Relaxed crystal structures

HfPd3 (P63/mmc), relaxed in r2SCAN:
{"group": "P6_3/mmc", "cell": {"a": 5.62, "c": 9.227}, "sites": [["Hf", "2a", 0, 0, 0], ["Hf", "2c", "1/3", "2/3", 0.25], ["Pd", "6g", 0.5, 0, 0], ["Pd", "6h", 0.8309, 0.6618, 0.25]]}

ThPd3 (P63/mmc), relaxed in r2SCAN:
{"group": "P6_3/mmc", "cell": {"a": 5.877, "c": 9.901}, "sites": [["Th", "2a", 0, 0, 0], ["Th", "2c", "1/3", "2/3", 0.25], ["Pd", "6g", 0.5, 0, 0], ["Pd", "6h", 0.8256, 0.6512, 0.25]]}

HfTiPd6 (P63/mmc), relaxed in r2SCAN:
{"group": "P6_3/mmc", "cell": {"a": 5.564, "c": 9.129}, "sites": [["Hf", "2a", 0, 0, 0], ["Ti", "2c", "1/3", "2/3", 0.25], ["Pd", "6g", 0.5, 0, 0], ["Pd", "6h", 0.8311, 0.6622, 0.25]]}

TiTaPd6 (P63/mmc), relaxed in r2SCAN:
{"group": "P6_3/mmc", "cell": {"a": 5.509, "c": 9.135}, "sites": [["Ta", "2a", 0, 0, 0], ["Ti", "2c", "1/3", "2/3", 0.25], ["Pd", "6g", 0.5, 0, 0], ["Pd", "6h", 0.834, 0.668, 0.25]]}

ZrTaPd6 (P63/mmc), relaxed in r2SCAN:
{"group": "P6_3/mmc", "cell": {"a": 5.574, "c": 9.269}, "sites": [["Ta", "2a", 0, 0, 0], ["Zr", "2c", "1/3", "2/3", 0.25], ["Pd", "6g", 0.5, 0, 0], ["Pd", "6h", 0.8346, 0.6692, 0.25]]}

TaPd6Al (P63/mmc), relaxed in r2SCAN:
{"group": "P6_3/mmc", "cell": {"a": 5.521, "c": 8.979}, "sites": [["Ta", "2a", 0, 0, 0], ["Al", "2c", "1/3", "2/3", 0.25], ["Pd", "6g", 0.5, 0, 0], ["Pd", "6h", 0.8332, 0.6664, 0.25]]}

TiWPd6 (P63/mmc), relaxed in r2SCAN:
{"group": "P6_3/mmc", "cell": {"a": 5.485, "c": 9.1}, "sites": [["W", "2a", 0, 0, 0], ["Ti", "2c", "1/3", "2/3", 0.25], ["Pd", "6g", 0.5, 0, 0], ["Pd", "6h", 0.8362, 0.6724, 0.25]]}

HfTaPd6 (P63/mmc), relaxed in r2SCAN:
{"group": "P6_3/mmc", "cell": {"a": 5.564, "c": 9.245}, "sites": [["Ta", "2a", 0, 0, 0], ["Hf", "2c", "1/3", "2/3", 0.25], ["Pd", "6g", 0.5, 0, 0], ["Pd", "6h", 0.8345, 0.669, 0.25]]}
